Relaxed structures: Pnma Ni2Si(100) on R-3m BaSiF6(10-10)

2 cells of Ni2Si(100) on 1 of BaSiF6(10-10), with [001] along [0001]; the film is strained by −0.8% and −3.6% in the plane and +3.6% along its normal. The learned potential PET-MAD placed the film on the substrate, for up to three pairs of terminations. DFT then relaxed up to 6 Å on each side of the interface, with the rest of the substrate held and the rest of the film rigid, and the same atoms of each slab alone.

The interface (9 Ba, 54 F, 40 Ni and 29 Si atoms), relaxed in r2SCAN+rVV10:
132
Lattice="6.9385 0 0 0 7.1311 0 0 0 46.08" pbc="T T F"
F 4.619 7.128 6.811
F 6.694 1.175 7.469
F 6.703 5.965 7.47
Si 5.69 0.002 8.105
Ba 2.178 0.002 8.286
F 4.68 1.203 8.832
F 4.688 5.926 8.834
F 0.153 3.567 8.934
F 6.655 0.005 9.549
F 2.195 2.389 9.47
F 2.198 4.743 9.469
Si 1.205 3.567 10.214
Ba 4.721 3.567 10.25
F 2.455 0 10.972
F 0.265 2.373 10.973
F 0.264 4.763 10.971
F 2.275 3.567 11.533
F 4.457 1.182 11.649
F 4.459 5.947 11.65
Si 3.466 0 12.344
Ba 6.924 0.003 12.311
F 2.47 1.187 13.026
F 4.782 3.566 13.028
F 2.47 5.944 13.026
F 4.469 0 13.712
F 6.782 2.378 13.714
F 6.782 4.753 13.714
Ba 2.313 3.566 14.399
Si 5.782 3.566 14.399
F 0.157 0 15.087
F 4.782 2.378 15.085
F 4.782 4.753 15.085
F 2.156 1.187 15.772
F 6.782 3.566 15.77
F 2.156 5.944 15.772
Si 1.156 0 16.458
Ba 4.626 0 16.458
F 0.157 1.187 17.143
F 2.47 3.566 17.145
F 0.157 5.944 17.143
F 2.156 0 17.829
F 4.469 2.378 17.831
F 4.469 4.753 17.831
Ba 0 3.566 18.516
Si 3.469 3.566 18.516
F 4.783 0 19.204
F 2.47 2.378 19.202
F 2.47 4.753 19.202
F 6.782 1.187 19.889
F 4.469 3.566 19.888
F 6.782 5.944 19.889
Ba 2.308 0 20.579
Si 5.782 0 20.574
F 4.783 5.948 21.25
F 4.784 1.183 21.252
F 0.1 3.57 21.392
F 6.769 0.002 21.95
F 2.104 4.754 21.939
F 2.104 2.368 21.961
Ba 4.596 3.566 22.606
Si 1.168 3.567 22.723
F 2.543 0.004 23.349
F 0.19 2.386 23.462
F 0.184 4.747 23.458
F 4.548 1.206 23.92
F 4.547 5.925 23.927
F 2.238 3.555 23.99
Si 3.612 0.002 24.661
Ba 0.146 0 24.753
F 2.628 1.193 25.392
F 2.631 5.937 25.389
F 4.698 7.129 25.917
Ni 2.397 1.716 27.43
Ni 2.397 5.422 27.432
Si 1.214 3.569 27.943
Ni 6.808 1.82 28.123
Ni 6.808 5.319 28.125
Si 4.554 1.787 28.221
Si 4.554 5.352 28.222
Si 1.132 0.004 28.277
Ni 3.323 3.57 28.826
Ni 3.347 0.004 28.931
Ni 5.777 0.005 29.386
Ni 5.744 3.569 29.409
Ni 1.724 1.81 29.844
Ni 1.723 5.328 29.846
Ni 4.198 1.79 30.521
Ni 4.198 5.35 30.521
Si 6.47 5.343 30.65
Si 6.471 1.796 30.651
Si 2.925 3.57 31.045
Si 2.942 0.004 31.117
Ni 0.706 0.004 31.325
Ni 0.696 3.569 31.35
Ni 5.186 0.005 31.934
Ni 5.166 3.571 31.944
Ni 2.313 1.796 32.379
Ni 2.313 5.343 32.379
Ni 6.762 1.785 32.984
Ni 6.762 5.35 32.984
Si 4.523 1.79 33.257
Si 4.523 5.355 33.257
Si 1.054 0.007 33.586
Si 1.054 3.572 33.586
Ni 3.293 0.002 33.858
Ni 3.293 3.568 33.858
Ni 5.766 0.003 34.429
Ni 5.766 3.568 34.429
Ni 1.722 1.789 34.88
Ni 1.722 5.355 34.88
Ni 4.176 1.788 35.487
Ni 4.176 5.353 35.487
Si 6.423 1.788 35.717
Si 6.423 5.353 35.717
Si 2.994 0.006 36.183
Si 2.994 3.572 36.183
Ni 0.733 0.005 36.323
Ni 0.733 3.571 36.323
Ni 5.204 0.004 36.929
Ni 5.204 3.57 36.929
Ni 2.288 1.79 37.423
Ni 2.288 5.356 37.423
Ni 6.826 1.79 37.942
Ni 6.826 5.356 37.942
Si 1.122 0.009 38.643
Si 4.654 1.79 38.611
Si 1.122 3.574 38.643
Si 4.654 5.355 38.611
Ni 3.36 0.007 38.682
Ni 3.36 3.572 38.682
Ni 5.873 0.009 39.311
Ni 5.873 3.575 39.311

The strained slab of Pnma Ni2Si(100) alone (40 Ni and 20 Si atoms), relaxed in r2SCAN+rVV10:
60
Lattice="6.9385 0 0 0 7.1311 0 0 0 25.6" pbc="T T F"
Ni 2.422 1.789 6.843
Ni 2.422 5.354 6.843
Si 1.199 0.006 7.457
Si 4.587 1.789 7.515
Ni 6.839 1.789 7.52
Si 1.199 3.571 7.457
Si 4.587 5.354 7.515
Ni 6.839 5.354 7.52
Ni 3.374 0.006 8.205
Ni 3.374 3.571 8.205
Ni 5.789 0.006 8.767
Ni 5.789 3.571 8.767
Ni 1.724 1.789 9.262
Ni 1.724 5.354 9.262
Ni 4.217 1.789 9.838
Ni 4.217 5.354 9.838
Si 6.478 1.788 10.029
Si 6.478 5.354 10.029
Si 2.938 0.006 10.403
Si 2.938 3.571 10.403
Ni 0.708 0.005 10.736
Ni 0.708 3.571 10.736
Ni 5.169 0.007 11.313
Ni 5.169 3.572 11.313
Ni 2.357 1.788 11.762
Ni 2.357 5.354 11.762
Ni 6.789 1.786 12.367
Ni 6.789 5.352 12.367
Si 4.55 1.791 12.64
Si 4.55 5.356 12.64
Si 1.081 0.008 12.969
Si 1.081 3.574 12.969
Ni 3.32 0.004 13.241
Ni 3.32 3.569 13.241
Ni 5.793 0.004 13.812
Ni 5.793 3.57 13.812
Ni 1.749 1.79 14.263
Ni 1.749 5.356 14.263
Ni 4.202 1.789 14.87
Ni 4.202 5.355 14.87
Si 6.45 1.789 15.1
Si 6.45 5.355 15.1
Si 3.021 0.008 15.566
Si 3.021 3.574 15.566
Ni 0.759 0.007 15.706
Ni 0.759 3.572 15.706
Ni 5.231 0.006 16.312
Ni 5.231 3.571 16.312
Ni 2.315 1.791 16.805
Ni 2.315 5.357 16.805
Ni 6.853 1.791 17.325
Ni 6.853 5.357 17.325
Si 1.149 0.01 18.026
Si 4.681 1.791 17.994
Si 1.149 3.575 18.026
Si 4.681 5.357 17.994
Ni 3.387 0.008 18.065
Ni 3.387 3.574 18.065
Ni 5.9 0.01 18.694
Ni 5.9 3.576 18.694

The interface (9 Ba, 54 F, 40 Ni and 29 Si atoms), relaxed in r2SCAN+rVV10:
132
Lattice="6.9385 0 0 0 7.1311 0 0 0 46.08" pbc="T T F"
F 4.619 7.128 6.964
F 6.694 1.175 7.622
F 6.703 5.965 7.623
Si 5.69 0.002 8.258
Ba 2.178 0.002 8.439
F 4.68 1.203 8.985
F 4.688 5.926 8.987
F 0.153 3.567 9.087
F 2.195 2.389 9.624
F 2.198 4.743 9.623
F 6.655 0.005 9.702
Si 1.205 3.567 10.367
Ba 4.721 3.567 10.403
F 2.455 0 11.125
F 0.265 2.373 11.126
F 0.264 4.763 11.124
F 2.275 3.567 11.686
F 4.457 1.182 11.802
F 4.459 5.947 11.803
Si 3.466 0 12.497
Ba 6.924 0.003 12.464
F 2.47 1.187 13.179
F 4.782 3.566 13.181
F 2.47 5.944 13.179
F 4.469 0 13.865
F 6.782 2.378 13.867
F 6.782 4.753 13.867
Ba 2.313 3.566 14.552
Si 5.782 3.566 14.552
F 0.157 0 15.24
F 4.782 2.378 15.238
F 4.782 4.753 15.238
F 2.156 1.187 15.925
F 6.782 3.566 15.924
F 2.156 5.944 15.925
Si 1.156 0 16.611
Ba 4.626 0 16.611
F 0.157 1.187 17.296
F 2.47 3.566 17.298
F 0.157 5.944 17.296
F 2.156 0 17.982
F 4.469 2.378 17.984
F 4.469 4.753 17.984
Ba 0 3.566 18.669
Si 3.469 3.566 18.669
F 4.783 0 19.357
F 2.47 2.378 19.355
F 2.47 4.753 19.355
F 6.782 1.187 20.042
F 4.469 3.566 20.041
F 6.782 5.944 20.042
Ba 2.303 0 20.729
Si 5.78 7.13 20.729
F 4.777 1.19 21.393
F 4.775 5.944 21.4
F 0.073 3.568 21.544
F 6.768 0.002 22.103
F 2.082 2.37 22.109
F 2.082 4.759 22.107
Ba 4.572 3.564 22.774
Si 1.139 3.566 22.874
F 2.462 0.002 23.494
F 0.151 2.382 23.608
F 0.151 4.747 23.61
F 4.476 1.2 24.078
F 2.207 3.567 24.142
F 4.472 5.927 24.076
Si 3.529 7.13 24.8
Ba 0.108 0.001 24.91
F 2.569 1.18 25.562
F 2.566 5.95 25.562
F 4.657 7.127 26.046
Ni 2.198 1.753 27.64
Ni 2.199 5.386 27.642
Ni 5.381 0.002 28.006
Ni 5.405 3.571 27.95
Si 6.635 1.8 28.439
Si 3.2 3.569 28.534
Si 6.634 5.339 28.46
Si 3.159 0.005 28.72
Ni 0.879 0.005 28.762
Ni 0.928 3.568 28.763
Ni 4.409 1.807 29.305
Ni 4.405 5.332 29.307
Ni 1.956 1.775 30.058
Ni 1.953 5.364 30.058
Ni 6.015 0.002 30.438
Ni 6.033 3.571 30.458
Ni 3.527 3.57 30.924
Ni 3.542 0.004 31.002
Si 1.26 0.004 31.272
Si 1.266 3.568 31.262
Si 4.815 1.8 31.526
Si 4.815 5.339 31.528
Ni 0.087 1.785 31.975
Ni 0.087 5.353 31.976
Ni 2.61 1.799 32.513
Ni 2.61 5.343 32.513
Ni 5.329 0.004 32.941
Ni 5.326 3.568 32.946
Ni 0.924 0.002 33.592
Ni 0.924 3.567 33.592
Si 3.163 0.006 33.865
Si 3.163 3.572 33.865
Si 6.631 1.789 34.194
Si 6.631 5.355 34.194
Ni 4.386 1.784 34.484
Ni 4.386 5.35 34.484
Ni 1.928 1.785 35.026
Ni 1.928 5.351 35.026
Ni 5.939 0.006 35.452
Ni 5.939 3.572 35.452
Ni 3.512 0.004 36.139
Ni 3.512 3.569 36.139
Si 1.254 0.005 36.3
Si 1.254 3.57 36.3
Ni 0.039 1.788 36.84
Si 4.704 1.788 36.808
Ni 0.039 5.354 36.84
Si 4.704 5.353 36.808
Ni 2.445 1.787 37.561
Ni 2.445 5.353 37.561
Ni 5.572 0.005 37.981
Ni 5.572 3.571 37.981
Ni 0.99 0.006 38.581
Ni 0.99 3.572 38.581
Si 3.241 0.004 38.758
Si 3.241 3.569 38.758
Ni 4.447 1.787 39.198
Si 6.696 1.788 39.159
Ni 4.447 5.352 39.198
Si 6.696 5.354 39.159

The strained slab of Pnma Ni2Si(100) alone (40 Ni and 20 Si atoms), relaxed in r2SCAN+rVV10:
60
Lattice="6.9385 0 0 0 7.1311 0 0 0 25.6" pbc="T T F"
Ni 2.114 1.787 7.007
Ni 2.114 5.352 7.006
Ni 5.401 0.005 7.265
Ni 5.401 3.569 7.265
Si 6.648 1.787 7.737
Si 6.648 5.352 7.729
Si 3.183 0.004 7.851
Si 3.183 3.57 7.851
Ni 0.901 0.003 8.136
Ni 0.901 3.57 8.137
Ni 4.397 1.787 8.566
Ni 4.399 5.353 8.566
Ni 1.953 1.787 9.422
Ni 1.955 5.352 9.422
Ni 6.015 0.004 9.778
Ni 6.015 3.568 9.778
Ni 3.531 0.004 10.216
Ni 3.531 3.57 10.216
Si 1.262 0.003 10.602
Si 1.262 3.569 10.602
Si 4.801 1.787 10.808
Si 4.801 5.352 10.807
Ni 0.072 1.786 11.306
Ni 0.072 5.351 11.305
Ni 2.627 1.788 11.841
Ni 2.627 5.354 11.841
Ni 5.298 0.003 12.258
Ni 5.298 3.569 12.258
Ni 0.903 0.001 12.919
Ni 0.903 3.567 12.919
Si 3.142 0.006 13.192
Si 3.142 3.572 13.192
Si 6.611 1.789 13.521
Si 6.611 5.355 13.521
Ni 4.365 1.784 13.811
Ni 4.365 5.349 13.811
Ni 1.907 1.785 14.353
Ni 1.907 5.35 14.353
Ni 5.918 0.006 14.779
Ni 5.918 3.571 14.779
Ni 3.491 0.003 15.466
Ni 3.491 3.569 15.466
Si 1.233 0.004 15.627
Si 1.233 3.57 15.627
Si 4.683 1.787 16.135
Si 4.683 5.353 16.135
Ni 0.018 1.788 16.167
Ni 0.018 5.353 16.167
Ni 2.424 1.787 16.888
Ni 2.424 5.352 16.888
Ni 5.551 0.005 17.309
Ni 5.551 3.571 17.309
Ni 0.969 0.006 17.909
Ni 0.969 3.571 17.909
Si 3.22 0.003 18.085
Si 3.22 3.569 18.085
Ni 4.426 1.786 18.526
Si 6.675 1.788 18.486
Ni 4.426 5.352 18.526
Si 6.675 5.354 18.486

The interface (9 Ba, 54 F, 40 Ni and 29 Si atoms), relaxed in r2SCAN+rVV10:
132
Lattice="6.9385 0 0 0 7.1311 0 0 0 46.08" pbc="T T F"
F 4.619 7.128 6.866
F 6.694 1.175 7.524
F 6.703 5.965 7.525
Si 5.69 0.002 8.159
Ba 2.178 0.002 8.34
F 4.68 1.203 8.887
F 4.688 5.926 8.889
F 0.153 3.567 8.989
F 2.195 2.389 9.525
F 2.198 4.743 9.524
F 6.655 0.005 9.604
Si 1.205 3.567 10.269
Ba 4.721 3.567 10.305
F 2.455 0 11.026
F 0.265 2.373 11.027
F 0.264 4.763 11.026
F 2.275 3.567 11.588
F 4.457 1.182 11.703
F 4.459 5.947 11.704
Si 3.466 0 12.399
Ba 6.924 0.003 12.366
F 2.47 1.187 13.081
F 4.782 3.566 13.083
F 2.47 5.944 13.081
F 4.469 0 13.767
F 6.782 2.378 13.768
F 6.782 4.753 13.768
Ba 2.313 3.566 14.454
Si 5.782 3.566 14.454
F 0.157 0 15.141
F 4.782 2.378 15.14
F 4.782 4.753 15.14
F 2.156 1.187 15.827
F 6.782 3.566 15.825
F 2.156 5.944 15.827
Si 1.156 0 16.513
Ba 4.626 0 16.513
F 0.157 1.187 17.198
F 2.47 3.566 17.2
F 0.157 5.944 17.198
F 2.156 0 17.884
F 4.469 2.378 17.886
F 4.469 4.753 17.886
Ba 0 3.566 18.571
Si 3.469 3.566 18.571
F 4.783 0 19.259
F 2.47 2.378 19.257
F 2.47 4.753 19.257
F 6.782 1.187 19.944
F 4.469 3.566 19.942
F 6.782 5.944 19.944
Ba 2.306 0 20.639
Si 5.779 0 20.624
F 4.78 1.185 21.302
F 4.78 5.946 21.302
F 0.049 3.563 21.425
F 6.77 0 21.996
F 2.052 2.373 21.998
F 2.054 4.758 21.999
Ba 4.539 3.565 22.692
Si 1.106 3.565 22.757
F 2.427 7.127 23.412
F 0.114 2.385 23.487
F 0.114 4.743 23.49
F 4.432 1.2 24.001
F 2.158 3.564 24.037
F 4.431 5.93 24.002
Si 3.474 0 24.744
Ba 0.027 7.13 24.723
F 2.501 1.183 25.482
F 2.503 5.946 25.479
F 4.567 7.127 25.992
Ni 2.206 1.755 27.714
Ni 2.206 5.365 27.714
Si 6.844 1.804 27.836
Si 6.844 5.317 27.835
Si 3.389 3.56 28.226
Ni 5.632 3.56 28.409
Ni 5.623 7.125 28.428
Si 3.302 7.126 28.524
Ni 1.133 3.56 28.987
Ni 1.044 7.125 28.982
Ni 4.186 1.809 29.486
Ni 4.186 5.311 29.486
Ni 6.63 5.33 30.15
Si 1.94 1.767 30.24
Ni 6.63 1.789 30.15
Si 1.94 5.353 30.24
Si 5.389 3.56 30.695
Si 5.404 7.125 30.672
Ni 3.125 3.56 30.928
Ni 3.149 7.126 30.955
Ni 0.695 3.559 31.585
Ni 0.691 7.124 31.575
Ni 4.788 1.774 32.013
Ni 4.788 5.347 32.013
Ni 2.297 1.775 32.567
Ni 2.297 5.342 32.567
Si 0.063 1.775 32.869
Si 0.063 5.34 32.869
Si 3.525 3.565 33.214
Si 3.525 7.13 33.214
Ni 5.764 3.56 33.486
Ni 5.764 7.126 33.486
Ni 1.306 3.54 34.101
Ni 1.306 7.106 34.101
Ni 4.125 1.779 34.517
Ni 4.125 5.344 34.517
Ni 6.623 1.772 35.107
Ni 6.623 5.337 35.107
Si 1.914 1.769 35.459
Si 1.914 5.335 35.459
Si 5.428 3.557 35.779
Si 5.428 7.122 35.779
Ni 3.158 3.555 36.056
Ni 3.158 7.121 36.056
Ni 0.687 3.554 36.601
Ni 0.687 7.12 36.601
Ni 4.689 1.774 36.944
Ni 4.689 5.339 36.944
Ni 2.28 1.773 37.71
Ni 2.28 5.339 37.71
Ni 5.757 3.556 38.239
Ni 5.757 7.122 38.239
Si 0.063 1.774 38.417
Si 3.478 3.557 38.416
Si 0.063 5.34 38.417
Si 3.478 7.122 38.416
Ni 1.273 3.556 39.048
Ni 1.273 7.122 39.048
Ni 4.474 1.774 39.318
Ni 4.474 5.34 39.318

The strained slab of Pnma Ni2Si(100) alone (40 Ni and 20 Si atoms), relaxed in r2SCAN+rVV10:
60
Lattice="6.9385 0 0 0 7.1311 0 0 0 25.6" pbc="T T F"
Si 6.724 1.774 7.005
Si 6.724 5.339 7.005
Ni 2.087 1.773 7.064
Ni 2.087 5.339 7.064
Si 3.338 3.556 7.426
Si 3.338 7.121 7.425
Ni 5.566 3.556 7.632
Ni 5.567 7.122 7.632
Ni 1.001 3.556 8.211
Ni 1.001 7.121 8.211
Ni 4.069 1.773 8.687
Ni 4.069 5.339 8.687
Ni 6.521 1.773 9.346
Ni 6.521 5.338 9.346
Si 1.836 1.773 9.474
Si 1.836 5.338 9.474
Si 5.281 3.556 9.89
Si 5.281 7.121 9.89
Ni 3.032 3.556 10.146
Ni 3.032 7.122 10.146
Ni 0.579 3.555 10.787
Ni 0.579 7.12 10.787
Ni 4.677 1.774 11.227
Ni 4.678 5.339 11.227
Ni 2.182 1.772 11.779
Ni 2.182 5.337 11.779
Si 6.885 1.771 12.07
Si 6.885 5.336 12.07
Si 3.411 3.561 12.42
Si 3.411 7.126 12.42
Ni 5.65 3.556 12.692
Ni 5.65 7.122 12.692
Ni 1.191 3.536 13.307
Ni 1.191 7.102 13.307
Ni 4.01 1.775 13.723
Ni 4.01 5.34 13.723
Ni 6.509 1.767 14.312
Ni 6.509 5.333 14.312
Si 1.799 1.765 14.665
Si 1.799 5.33 14.665
Si 5.314 3.552 14.984
Si 5.314 7.118 14.984
Ni 3.043 3.551 15.262
Ni 3.043 7.117 15.262
Ni 0.573 3.55 15.807
Ni 0.573 7.115 15.807
Ni 4.575 1.769 16.15
Ni 4.575 5.335 16.15
Ni 2.165 1.769 16.916
Ni 2.165 5.335 16.916
Ni 5.643 3.552 17.445
Ni 5.643 7.117 17.445
Si 6.887 1.77 17.623
Si 3.363 3.553 17.622
Si 6.887 5.336 17.623
Si 3.363 7.118 17.622
Ni 1.159 3.552 18.254
Ni 1.159 7.117 18.254
Ni 4.359 1.77 18.524
Ni 4.359 5.335 18.524
